Relaxed crystal structures

MgAl2O4 (R-3), relaxed in r2SCAN:
{"group": "R-3", "cell": {"a": 13.796, "c": 9.268}, "sites": [["Mg", "18f", 0.1894, 0.9776, 0.7516], ["Al", "18f", 0.194, 0.9839, 0.4166], ["Al", "18f", 0.1945, 0.9783, 0.0835], ["O", "18f", 0.2032, 0.1271, 0.7494], ["O", "18f", 0.3413, 0.0029, 0.7499], ["O", "18f", 0.1159, 0.8999, 0.9329], ["O", "18f", 0.1188, 0.9076, 0.5686]]}

PdAl2O4 (I-42d), relaxed in r2SCAN:
{"group": "I-42d", "cell": {"a": 13.096, "c": 6.413}, "sites": [["Pd", "4b", 0, 0, 0.5], ["Pd", "8d", 0.0831, 0.25, 0.125], ["Al", "16e", 0.1821, 0.1452, 0.7009], ["Al", "8d", 0.5046, 0.25, 0.125], ["O", "16e", 0.1447, 0.069, 0.4881], ["O", "8d", 0.2394, 0.25, 0.125], ["O", "8d", 0.9299, 0.25, 0.125], ["O", "16e", 0.0767, 0.2021, 0.8203]]}

MgAl2O4 (I-42d), relaxed in r2SCAN:
{"group": "I-42d", "cell": {"a": 13.124, "c": 6.319}, "sites": [["Mg", "4b", 0, 0, 0.5], ["Mg", "8d", 0.0834, 0.25, 0.125], ["Al", "16e", 0.1843, 0.1468, 0.6984], ["Al", "8d", 0.5028, 0.25, 0.125], ["O", "16e", 0.1443, 0.0683, 0.4857], ["O", "8d", 0.2362, 0.25, 0.125], ["O", "8d", 0.9311, 0.25, 0.125], ["O", "16e", 0.0769, 0.1988, 0.8218]]}
